Relaxed structures: amorphous SiO2/HfO2 with an oxide layer of 50% B and 50% Ta

Each slab has the added oxide between SiO2 below and HfO2 above. Learned potentials melted, quenched and relaxed it. DFT then relaxed only its middle, for up to 12 steps.

A slab (B4Hf24O112Si24Ta4), relaxed in r2SCAN:
168
Lattice="10.5 0 0 0 10.5 0 0 0 29" pbc="T T F"
O 4.412 6.795 5.204
O 7.144 5.593 5.305
O 6.762 8.245 5.343
O 9.366 8.758 5.352
O 7.743 0.365 5.538
O 1.712 7.989 5.534
O 1.966 5.513 5.74
Si 6.051 6.814 5.719
O 9.973 4.476 5.786
Si 2.872 6.86 5.924
Si 7.913 9.271 5.932
O 7.751 3.126 6.083
Si 8.308 4.665 6.109
O 5.55 1.588 6.213
Si 0.274 8.526 6.172
Si 7.18 1.645 6.413
Si 0.908 4.649 6.646
O 0.64 10.018 6.663
O 3.124 0.401 6.764
O 1.903 3.441 7.169
Si 4.538 0.977 7.331
O 5.881 6.712 7.331
O 10.245 7.582 7.372
O 8.402 5.485 7.506
O 3.268 7.054 7.502
Si 1.796 0.036 7.634
O 7.734 9.245 7.581
O 4.245 4.676 7.706
O 7.498 1.3 7.991
O 0.429 5.288 8.078
Si 4.544 6.226 8.089
Si 3.195 3.532 8.181
Si 9.655 6.299 8.157
O 5.365 10.351 8.182
O 4.045 2.17 8.289
O 1.057 1.199 8.529
Si 6.973 10.341 8.54
O 2.264 9.379 8.68
O 8.833 7.199 9.29
O 2.862 4.017 9.676
O 4.737 6.221 9.681
O 7.708 9.868 9.907
Si 0.771 1.142 10.178
Si 8.093 8.289 10.231
Si 1.832 8.907 10.177
O 0.808 7.639 10.301
O 6.564 7.814 10.463
O 9.712 1.398 10.569
Si 5.826 6.449 10.824
O 1.02 10.157 10.77
O 1.804 2.11 10.925
O 6.939 5.318 11.088
O 9.662 5.621 11.083
O 3.114 8.56 11.073
O 1.698 5.569 11.416
O 8.504 3.333 11.514
Ta 2.423 3.865 11.518
Si 0.427 6.565 11.454
O 8.945 8.254 11.631
Si 8.371 4.884 11.732
Si 8.888 1.831 11.907
O 5.094 0.042 12.104
O 4.985 6.784 12.186
O 7.446 1.187 12.313
O 3.868 4.392 12.639
Hf 4.269 8.857 12.593
O 1.108 3.471 12.893
O 7.029 9.185 12.948
Si 6.412 0.201 13.037
O 0.317 7.098 13.012
O 9.774 1.572 13.221
Si 8.524 8.611 13.176
O 8.425 5.156 13.306
Ta 4.421 5.876 13.885
O 9.521 9.624 13.919
O 2.584 6.543 14.028
O 3.149 9.619 13.998
O 8.28 7.359 14.169
B 8.32 6.02 14.332
Si 1.031 6.628 14.395
O 4.972 7.77 14.388
Si 1.077 3.534 14.465
O 5.943 5.001 14.45
O 5.938 0.207 14.595
O 1.607 0.73 14.732
O 0.518 5.091 14.812
Ta 10.173 0.681 14.885
B 2.711 10.469 14.996
O 2.571 3.519 15.068
O 10.491 2.759 15.391
O 7.261 2.714 15.461
O 8.345 5.506 15.606
O 0.568 7.322 15.77
Hf 5.082 9.264 15.778
O 4.095 5.765 15.942
O 8.627 0.881 16.021
Hf 6.608 4.393 16.243
O 3.456 10.447 16.158
B 7.605 1.722 16.281
O 0.167 9.884 16.347
Hf 10.041 4.731 16.724
O 5.014 3.239 16.83
Hf 3.067 3.915 16.898
B 3.861 6.573 17.048
O 6.481 9.031 17.105
O 3.957 7.906 17.184
Ta 10.483 8.387 17.384
O 7.013 1.631 17.595
O 8.487 3.881 17.595
O 1.169 4.031 17.607
O 9.669 6.337 17.944
O 3.067 2.161 17.966
O 6.365 5.573 17.992
O 3.428 5.69 18.048
O 8.979 9.01 18.287
Hf 5.031 1.899 18.403
O 1.465 8.57 18.443
O 10.264 1.936 18.888
O 4.968 10.312 18.868
Hf 8.012 5.728 19.014
Hf 7.096 9.268 18.96
Hf 8.4 2.231 19.124
Hf 3.302 9.122 19.124
Hf 1.619 2.249 19.403
O 5.145 3.497 19.487
Hf 4.294 5.3 19.826
O 7.429 7.45 19.846
O 2.385 0.429 19.856
O 7.661 0.503 19.867
O 2.627 4.026 19.959
O 7.955 3.972 19.994
O 3.676 7.392 19.964
O 0.978 2.178 21.539
O 0.976 5.677 21.539
O 0.976 9.177 21.539
O 6.224 2.179 21.564
O 6.223 5.678 21.562
O 6.223 9.178 21.563
O 3.506 2.171 21.749
O 8.751 2.18 21.747
O 3.505 5.673 21.746
O 8.75 5.678 21.748
O 3.506 9.174 21.749
O 8.748 9.179 21.75
Hf 2.391 0.423 22.027
Hf 7.636 0.429 22.044
Hf 2.391 3.922 22.024
Hf 7.636 3.928 22.045
Hf 2.39 7.424 22.025
Hf 7.636 7.427 22.045
Hf 4.971 2.172 23.146
Hf 10.228 2.178 23.127
Hf 4.97 5.672 23.144
Hf 10.228 5.676 23.127
Hf 4.971 9.172 23.146
Hf 10.227 9.177 23.127
O 1.019 0.427 23.495
O 6.266 0.426 23.519
O 1.021 3.924 23.495
O 6.266 3.926 23.521
O 1.02 7.428 23.494
O 6.266 7.424 23.52
O 3.823 0.422 23.567
O 9.08 0.43 23.562
O 3.823 3.923 23.562
O 9.082 3.929 23.563
O 3.823 7.422 23.563
O 9.081 7.427 23.561

A slab (B4Hf24O112Si24Ta4), relaxed in r2SCAN:
168
Lattice="10.5 0 0 0 10.5 0 0 0 29" pbc="T T F"
O 4.008 6.889 5.099
O 0.987 2.714 5.237
O 1.86 5.415 5.225
O 1.375 8.033 5.283
O 0.278 0.039 5.429
O 5.607 4.732 5.469
O 6.736 7.254 5.484
O 9.162 8.438 5.637
Si 2.464 6.873 5.696
O 5.872 1.86 5.82
Si 5.41 6.345 5.793
Si 0.933 4.253 5.858
Si 0.179 8.973 5.936
O 9.908 4.815 5.964
Si 1.073 1.298 6.088
O 6.916 9.828 6.082
O 2.594 0.757 6.31
Si 6.163 3.413 6.286
O 7.766 3.491 6.305
Si 7.649 8.38 6.274
Si 6.219 0.589 6.817
Si 8.824 4.387 7.104
O 2.664 7.051 7.315
O 1.383 4.031 7.388
O 5.21 6.527 7.391
O 4.829 0.07 7.513
O 0.377 8.959 7.534
O 0.527 1.597 7.618
Si 3.307 0.58 7.765
O 5.564 3.476 7.787
O 8.032 5.595 7.784
O 7.292 1.156 7.929
O 7.77 8.082 7.885
Si 3.836 6.4 8.242
O 9.531 3.603 8.345
O 3.392 2.081 8.387
Si 0.557 3.048 8.367
O 3.46 4.846 8.365
Si 4.21 3.451 8.651
O 2.446 10.055 8.727
Si 7.886 6.809 8.852
Si 1.03 9.351 8.96
Si 7.356 1.069 9.621
O 9.216 6.944 9.736
O 3.998 7.096 9.652
O 0.261 10.466 9.776
O 1.155 3.006 9.877
O 0.954 5.536 9.888
O 6.642 6.713 9.895
O 1.101 8.082 9.953
O 4.542 3.608 10.183
O 6.775 10.139 10.208
O 8.8 1.287 10.329
O 6.493 2.206 10.424
Si 0.172 6.857 10.408
Si 5.251 7.023 10.67
Si 1.225 4.286 10.88
Si 9.958 0.41 11.063
O 5.15 8.446 11.397
Si 4.235 4.361 11.54
Si 5.994 9.804 11.615
O 2.638 4.499 11.66
O 4.958 5.797 11.699
O 9.401 9.532 11.758
O 5.118 0.659 11.97
Si 5.91 2.092 11.952
O 0.057 4.259 12.008
O 0.002 6.649 12.017
O 0.366 1.27 12.114
O 4.93 3.275 12.55
B 10.156 5.435 12.625
O 7.217 2.078 12.946
O 6.829 9.528 12.947
B 8.948 9.371 13.046
Si 0.963 1.637 13.601
O 2.046 2.847 13.731
O 8.707 8.163 13.657
O 9.471 5.408 13.776
O 8.999 10.485 13.848
O 1.818 0.316 14.139
Ta 8.31 1.669 14.417
O 10.173 2.126 14.509
Hf 6.756 8.635 14.795
O 6.599 6.701 14.934
O 4.8 9.34 14.936
O 4.149 1.746 15.054
Ta 3.257 3.651 15.06
Hf 9.363 6.884 15.107
Ta 3.437 0.098 15.172
O 2.414 5.412 15.219
O 4.983 4.289 15.342
O 7.678 3.051 15.642
O 0.746 7.091 15.577
O 7.359 0.604 15.739
B 1.868 6.417 15.979
Hf 6.715 4.969 16.173
O 8.216 8.406 16.202
O 8.535 5.856 16.58
O 2.616 3.153 16.692
O 2.807 10.461 16.888
O 2.529 6.8 17.183
Ta 7.154 1.767 17.335
O 6.929 3.588 17.881
O 6.221 5.874 17.887
Hf 7.698 7.465 17.933
O 5.583 1.206 18.04
O 6.094 8.552 18.215
O 0.611 1.552 18.346
O 0.734 4.815 18.347
B 2.558 7.419 18.346
O 8.422 1.181 18.534
Hf 1.755 3.148 18.46
O 1.5 8.553 18.499
Hf 2.128 0.02 18.726
O 8.913 8.598 19.037
O 3.13 1.978 19.313
O 8.493 5.949 19.331
O 3.452 7.327 19.373
Hf 6.814 4.814 19.599
O 3.702 10.048 19.761
Hf 10.101 4.964 19.945
Hf 5.108 8.415 19.895
Hf 4.946 1.327 19.984
Hf 9.765 1.736 19.978
O 8.696 3.425 20.044
Hf 0.031 8.446 19.951
O 0.648 10.359 20.342
O 5.935 3.113 20.408
O 0.755 3.158 20.407
O 6.125 6.664 20.442
O 0.652 6.651 20.471
O 6.094 10.218 20.508
O 4.807 1.443 22.101
O 10.057 1.446 22.089
O 4.807 4.942 22.101
O 10.061 4.948 22.086
O 4.803 8.45 22.101
O 10.057 8.456 22.087
O 2.089 1.447 22.292
O 7.335 1.444 22.295
O 2.089 4.944 22.288
O 7.335 4.947 22.287
O 2.086 8.448 22.294
O 7.333 8.447 22.288
Hf 0.974 3.195 22.572
Hf 6.221 3.195 22.581
Hf 0.976 6.696 22.57
Hf 6.22 6.696 22.581
Hf 0.972 10.199 22.574
Hf 6.218 10.196 22.584
Hf 3.558 1.444 23.687
Hf 8.812 1.445 23.677
Hf 3.557 4.941 23.685
Hf 8.811 4.947 23.671
Hf 3.556 8.445 23.687
Hf 8.81 8.447 23.673
O 10.105 3.197 24.042
O 10.108 6.699 24.039
O 10.106 10.199 24.05
O 2.41 3.196 24.108
O 4.855 3.191 24.057
O 7.666 3.199 24.102
O 2.413 6.693 24.102
O 4.856 6.694 24.057
O 7.667 6.698 24.101
O 2.411 10.197 24.108
O 4.854 10.195 24.062
O 7.665 10.194 24.106

A slab (B4Hf24O112Si24Ta4), relaxed in r2SCAN:
168
Lattice="10.5 0 0 0 10.5 0 0 0 29" pbc="T T F"
O 7.545 0.778 5.066
O 10.329 0.141 5.182
O 1.851 8.677 5.294
O 4.796 1.503 5.41
O 2.401 5.958 5.512
O 2.276 0.732 5.56
O 6.737 3.185 5.578
Si 8.825 0.057 5.795
Si 6.364 1.635 5.823
O 4.416 7.71 5.795
O 8.548 8.969 5.79
Si 2.773 7.508 5.947
Si 1.202 10.078 5.887
O 6.147 5.694 5.99
O 2.776 3.269 6.07
Si 3.366 1.736 6.177
O 0.393 4.509 6.526
Si 2.027 4.667 6.48
Si 6.69 4.343 6.69
O 9.346 6.672 6.731
Si 5.548 6.995 6.751
Si 8.456 7.984 7.055
O 8.212 4.478 7.233
O 8.913 0.657 7.327
Si 9.656 5.201 7.342
O 6.854 7.806 7.263
O 6.475 1.238 7.405
O 2.497 7.604 7.547
O 0.888 9.844 7.478
O 3.584 1.217 7.692
O 5.593 3.934 7.833
O 2.55 5.073 7.968
O 4.798 6.534 8.112
Si 7.773 1.135 8.389
O 9.142 8.653 8.36
Si 3.217 6.475 8.458
Si 0.05 9.358 8.78
O 10.115 5.268 8.889
O 7.701 2.666 8.993
Si 6.192 3.311 9.202
Si 3.768 1.443 9.274
O 7.394 0.201 9.637
O 5.166 2.169 9.674
O 0.935 8.28 9.682
O 2.552 2.275 9.941
O 10.206 10.485 9.938
O 3.172 6.558 10.03
O 3.831 10.496 9.97
O 6.171 4.579 10.21
Si 10.257 4.989 10.498
O 1.169 4.254 10.774
Si 7.217 0.543 11.227
Si 2.431 3.323 11.187
O 8.976 4.256 11.207
O 10.344 6.428 11.216
Si 0.807 7.71 11.222
O 3.919 3.963 11.348
O 4.449 8.523 11.435
O 7.515 2.096 11.547
Si 3.65 7.151 11.452
Si 4.296 10.115 11.475
Si 5.314 4.724 11.595
Si 9.946 10.254 11.56
O 5.771 0.19 11.806
O 8.373 10.169 11.923
O 4.77 6.166 12.097
O 2.171 7.386 12.081
O 0.085 8.867 12.067
Si 7.925 3.508 12.192
O 0.123 0.901 12.453
O 3.248 0.128 12.569
O 2.178 2.735 12.644
O 6.503 4.24 12.619
Hf 1.759 1.021 13.492
O 8.684 3.261 13.622
O 7.302 1.547 14.571
B 8.335 2.456 14.645
O 1.729 9.982 14.886
B 6.103 1.483 15.186
O 1.424 2.336 15.2
O 5.534 0.255 15.374
O 5.54 2.675 15.624
O 9.05 2.503 15.814
O 4.571 8.641 15.873
B 4.587 10 15.996
Ta 0.283 2.675 16.533
O 4.027 5.441 16.475
Hf 1.691 9.557 16.697
O 3.609 0.063 16.823
O 0.204 4.648 16.793
Ta 4.701 3.742 16.932
O 0.333 0.576 17.017
O 0.93 7.588 16.956
Hf 4.608 7.204 17.214
O 6.562 6.639 17.326
O 3.421 2.706 17.592
Ta 0.407 6.136 17.987
O 3.179 8.125 18.341
O 0.951 2.607 18.391
O 5.779 4.24 18.421
O 8.498 4.398 18.59
O 9.077 6.78 18.568
O 5.608 9.669 18.634
O 5.634 1.707 18.656
O 8.832 1.777 18.732
Hf 3.889 0.679 18.824
O 1.824 5.217 18.83
O 8.928 9.745 18.843
O 1.939 10.318 18.837
Ta 7.3 5.831 18.865
Hf 0.039 0.705 19.109
Hf 7.253 0.566 19.17
O 5.117 6.54 19.319
O 0.572 7.422 19.743
Hf 1.711 3.544 20.05
Hf 9.21 8.284 20.124
Hf 2.118 8.633 20.125
O 3.551 2.274 20.151
Hf 5.485 3.18 20.215
Hf 8.937 3.273 20.214
B 4.122 6.168 20.221
O 7.312 7.378 20.168
Hf 5.499 8.502 20.265
O 0.174 2.082 20.597
O 7.169 2.082 20.586
O 7.048 4.698 20.638
O 3.887 4.866 20.59
O 3.848 9.934 20.583
O 0.045 4.616 20.665
O 0.239 9.764 20.673
O 7.074 9.857 20.742
O 3.597 7.271 20.824
O 1.926 3.488 22.326
O 5.427 3.488 22.323
O 8.929 3.49 22.322
O 1.919 8.74 22.319
O 5.428 8.738 22.319
O 8.938 8.74 22.319
O 1.926 0.767 22.513
O 5.427 0.763 22.515
O 8.929 0.766 22.51
O 1.924 6.014 22.515
O 5.425 6.013 22.516
O 8.927 6.016 22.511
Hf 0.174 4.897 22.806
Hf 3.674 4.899 22.809
Hf 7.177 4.9 22.805
Hf 0.177 10.148 22.804
Hf 3.674 10.152 22.802
Hf 7.18 10.151 22.8
Hf 1.926 2.233 23.908
Hf 5.427 2.235 23.905
Hf 8.929 2.233 23.904
Hf 1.923 7.487 23.903
Hf 5.426 7.486 23.902
Hf 8.928 7.486 23.901
O 0.177 1.083 24.331
O 3.676 1.087 24.329
O 7.178 1.086 24.328
O 0.172 3.526 24.28
O 3.677 3.528 24.281
O 7.178 3.528 24.276
O 0.174 6.334 24.331
O 3.675 6.339 24.331
O 7.177 6.338 24.329
O 0.177 8.777 24.282
O 3.673 8.779 24.27
O 7.179 8.778 24.27

A slab (B4Hf24O112Si24Ta4), relaxed in r2SCAN:
168
Lattice="10.5 0 0 0 10.5 0 0 0 29" pbc="T T F"
O 3.939 5.173 5.194
O 6.318 6.711 5.171
O 8.316 8.392 5.35
O 1.421 1.264 5.425
O 9.181 1.003 5.491
O 1.202 4.577 5.489
O 3.978 0.631 5.626
O 0.269 9.429 5.626
O 8.992 4.563 5.688
O 10.44 6.802 5.697
O 5.67 9.144 5.658
O 6.534 1.057 5.85
Si 5.37 5.598 5.863
Si 6.825 8.054 5.932
Si 0.126 0.5 6.008
O 6.305 4.277 6.019
Si 2.709 4.539 6.082
Si 9.786 8.22 6.056
Si 10.389 5.257 6.17
Si 5.329 0.082 6.3
Si 2.78 1.459 6.294
O 3.137 3.019 6.379
Si 7.97 1.132 6.573
Si 7.769 4.099 6.677
O 8.038 2.604 7.208
O 4.993 6.322 7.263
O 2.613 5.385 7.466
O 0.086 0.824 7.621
O 7.034 8.044 7.561
O 9.595 8.329 7.671
O 8.042 10.459 7.684
O 2.591 0.856 7.795
O 10.423 5.112 7.805
O 5.168 0.045 7.923
O 7.86 4.992 8.027
Si 8.206 8.943 8.25
Si 3.793 6.082 8.306
Si 1.27 0.757 8.722
Si 9.235 4.966 8.897
O 3.257 7.476 8.991
O 1.48 9.676 9.185
O 9.803 3.421 9.266
O 4.401 4.929 9.279
Si 4.756 0.632 9.414
O 4.012 2.1 9.599
Si 2.694 8.793 9.827
O 8.296 8.889 9.828
O 0.949 1.56 10.055
O 3.906 9.884 10.071
O 6.155 0.896 10.21
Si 0.421 3.052 10.361
O 1.818 3.901 10.368
O 8.91 5.392 10.455
Ta 3.678 3.794 10.587
O 7.566 3.1 11.102
O 2.036 8.187 11.197
O 8.472 0.618 11.294
Si 7.138 1.531 11.331
Si 8.591 9.504 11.292
Si 8.745 4.135 11.574
O 3.734 5.374 11.733
O 10.161 3.335 11.753
O 10.097 9.2 11.771
O 4.609 2.989 12.028
O 5.501 6.932 12.061
O 7.393 8.869 12.171
Si 1.003 8.657 12.364
B 4.694 5.907 12.525
O 6.47 1.399 12.808
Si 6.096 8.213 12.858
O 8.427 4.707 13.035
O 4.845 9.246 13.054
O 1.86 9.794 13.192
Si 5.173 2.229 13.334
O 0.523 7.405 13.293
O 4.887 5.407 13.791
O 4.018 1.236 13.853
Ta 3.485 9.915 14.208
O 6.609 7.817 14.343
B 5.844 4.659 14.412
O 1.035 2.147 14.545
O 5.707 3.29 14.451
B 0.221 6.833 14.492
Si 8.5 4.993 14.634
O 9.458 6.327 14.807
O 3.065 8.133 14.862
O 6.931 5.25 15.009
O 1.164 6.749 15.475
O 9.023 3.833 15.639
B 2.496 7.119 15.557
O 5.132 10.022 15.732
Hf 6.676 8.841 15.939
O 8.178 10.139 15.867
O 2.804 0.137 16
Ta 1.64 1.755 16.104
O 3.111 2.978 16.441
O 3.247 6.465 16.478
O 0.258 0.325 16.787
Ta 9.166 10.219 17.441
O 7.89 8.268 17.542
O 0.579 2.636 17.577
Hf 9.168 3.556 17.585
Hf 4.213 10.353 17.585
O 7.881 5.29 17.721
O 5.422 8.481 17.695
O 8.542 1.549 17.826
O 5.514 1.566 17.8
O 10.443 5.218 17.895
O 4.987 5.047 18.045
O 10.335 8.53 17.956
Hf 4.139 3.14 18.1
Hf 4.039 6.946 18.183
Hf 9.161 6.796 18.261
O 2.97 8.893 18.35
O 2.967 1.215 18.5
O 7.985 10.183 19.245
Hf 6.885 1.545 19.306
O 7.822 3.378 19.285
O 2.583 3.593 19.307
Hf 6.618 5.05 19.34
O 2.453 6.647 19.327
Hf 1.274 8.54 19.346
Hf 1.264 1.796 19.351
Hf 1.222 5.045 19.42
Hf 6.695 8.594 19.399
O 7.84 6.85 19.743
O 5.322 6.914 19.847
O 5.414 10.275 19.751
O 0.472 10.424 19.761
O 5.406 3.248 19.866
O 0.032 3.371 19.92
O 0.032 6.863 19.883
O 1.293 1.596 21.497
O 6.544 1.597 21.499
O 1.294 5.106 21.495
O 6.544 5.102 21.499
O 1.295 8.603 21.496
O 6.544 8.603 21.498
O 4.016 1.607 21.692
O 9.266 1.607 21.692
O 4.017 5.106 21.693
O 9.265 5.106 21.691
O 4.016 8.605 21.692
O 9.268 8.604 21.692
Hf 5.131 3.356 21.985
Hf 10.379 3.357 21.982
Hf 5.131 6.857 21.982
Hf 10.382 6.856 21.98
Hf 5.132 10.356 21.982
Hf 10.382 10.356 21.98
Hf 2.546 1.603 23.081
Hf 7.796 1.603 23.083
Hf 2.545 5.105 23.081
Hf 7.796 5.105 23.083
Hf 2.546 8.604 23.081
Hf 7.798 8.604 23.082
O 1.253 3.357 23.451
O 3.693 3.355 23.509
O 6.503 3.355 23.456
O 8.944 3.357 23.509
O 1.252 6.857 23.453
O 3.693 6.855 23.506
O 6.503 6.859 23.455
O 8.945 6.853 23.507
O 1.252 10.355 23.453
O 3.693 10.355 23.505
O 6.504 10.356 23.454
O 8.944 10.355 23.505

A slab (B4Hf24O112Si24Ta4), relaxed in r2SCAN:
168
Lattice="10.5 0 0 0 10.5 0 0 0 29" pbc="T T F"
O 1.486 5.811 5.048
O 1.448 0.438 5.342
O 2.027 2.975 5.304
O 0.643 8.482 5.405
O 9.312 0.175 5.723
O 3.98 1.221 5.719
O 10.128 4.132 5.801
Si 1.259 4.335 5.762
O 6.756 0.891 5.885
Si 2.407 1.551 6.038
Si 1.515 7.2 5.957
O 5.111 9.277 5.966
Si 0.287 9.986 5.964
O 3.102 7.544 6.171
Si 5.26 0.381 6.29
Si 8.188 0.898 6.697
Si 4.492 8.036 6.849
O 8.543 2.497 7.024
O 7.865 5.227 6.978
O 5.612 6.841 7.045
Si 9.067 4.085 7.056
O 1.867 4.511 7.265
O 0.76 6.857 7.363
O 0.387 9.993 7.587
O 2.063 1.444 7.668
Si 6.961 6.324 7.843
O 5.217 0.581 7.891
O 8.077 10.421 8.042
Si 0.943 5.465 8.185
O 10.018 4.666 8.307
O 7.754 7.709 8.276
O 4.125 8.691 8.306
Si 0.948 0.635 8.588
Si 7.762 9.15 8.997
Si 4.861 9.972 8.999
O 10.334 1.765 9.166
O 6.776 5.444 9.242
O 6.29 9.422 9.582
O 1.527 5.744 9.652
O 1.716 0.117 9.86
O 8.916 8.948 10.11
O 8.225 3.288 10.335
O 4.16 10.404 10.36
Si 9.783 2.682 10.455
Si 7.006 4.435 10.522
O 5.596 3.654 10.729
Si 2.883 0.742 10.771
O 3.304 2.296 10.783
O 0.128 3.988 10.835
Si 0.709 5.489 11.038
O 10.006 6.596 11.12
Si 9.328 8.043 11.392
O 1.946 7.945 11.516
O 10.159 1.653 11.712
Si 4.539 2.927 11.706
O 7.198 5.349 11.873
O 2.192 0.438 12.237
O 7.984 7.821 12.305
O 10.183 9.059 12.315
O 5.298 1.714 12.436
O 1.595 5.337 12.379
O 5.409 7.225 12.731
O 5.551 9.587 12.654
Si 0.868 1.402 12.776
O 3.801 3.923 12.75
Si 6.933 6.661 12.8
O 7.635 0.462 13.011
B 4.859 8.47 12.989
Ta 1.785 8.856 12.975
O 1.487 2.786 13.225
Si 6.029 0.517 13.26
Si 2.289 4.202 13.302
O 3.616 8.634 13.55
O 0.44 0.31 13.868
Hf 9.05 9.962 13.884
O 0.946 7.848 14.301
O 7.287 6.424 14.386
O 5.673 0.658 14.816
O 2.148 4.648 14.844
O 8.846 8.389 15.194
O 8.924 0.597 15.474
O 8.636 3.427 15.521
O 6.257 8.613 15.485
Si 7.449 7.575 15.551
O 3.192 0.099 15.807
O 4.229 4.398 15.83
B 2.863 4.472 16.003
O 0.804 1.97 16.106
O 9.683 5.939 16.101
Hf 0.235 7.627 16.143
Hf 5.064 10.01 16.297
O 6.461 4.567 16.437
Ta 9.354 2.01 16.556
O 0.738 9.58 16.665
Ta 1.753 0.565 16.833
B 5.18 4.463 16.794
Ta 8.336 4.833 16.793
O 2.054 7.132 16.763
O 7.563 6.926 17.061
O 2.305 4.346 17.233
O 4.129 8.27 17.378
O 7.754 1.736 17.567
B 2.85 7.788 17.609
O 9.781 3.812 17.7
O 5.192 0.774 17.784
O 4.817 4.474 18.152
O 9.866 7.962 18.189
O 10.068 1.063 18.329
O 2.459 1.044 18.584
O 6.295 8.961 18.678
O 7.794 4.696 18.782
O 2.517 7.957 18.94
Hf 7.886 7.83 19
Hf 2.638 4.532 19.161
Hf 7.947 1.193 19.39
Hf 4.505 1.201 19.517
O 1.059 5.798 19.498
Hf 4.7 8.013 19.483
Hf 9.917 4.523 19.587
O 1.122 3.244 19.731
Hf 0.583 7.865 19.747
O 6.295 2.359 19.809
Hf 5.986 4.594 19.761
O 6.346 6.628 19.752
Hf 0.767 1.183 19.851
O 8.458 9.764 20.047
O 3.719 2.981 20.122
O 3.861 6.023 20.08
O 0.988 9.759 20.129
O 9.059 2.665 20.195
O 9.131 6.465 20.167
O 4.06 9.829 20.175
O 5.021 1.039 21.762
O 10.267 1.049 21.75
O 5.024 4.542 21.76
O 10.269 4.546 21.754
O 5.025 8.034 21.765
O 10.272 8.043 21.755
O 2.494 1.034 21.946
O 2.494 4.534 21.948
O 7.74 1.049 21.954
O 7.742 4.551 21.959
O 2.498 8.033 21.953
O 7.743 8.046 21.957
Hf 3.61 2.786 22.24
Hf 8.856 2.799 22.239
Hf 3.612 6.282 22.243
Hf 8.858 6.298 22.243
Hf 3.611 9.785 22.245
Hf 8.855 9.798 22.237
Hf 1.02 1.037 23.334
Hf 6.272 1.044 23.348
Hf 1.022 4.535 23.338
Hf 6.271 4.544 23.35
Hf 1.023 8.035 23.339
Hf 6.273 8.042 23.352
O 4.978 2.794 23.717
O 10.228 2.794 23.71
O 4.974 6.286 23.725
O 10.226 6.293 23.716
O 4.974 9.791 23.724
O 10.225 9.798 23.709
O 2.17 2.783 23.761
O 7.42 2.795 23.77
O 2.167 6.282 23.762
O 7.42 6.298 23.776
O 2.165 9.784 23.762
O 7.417 9.796 23.767
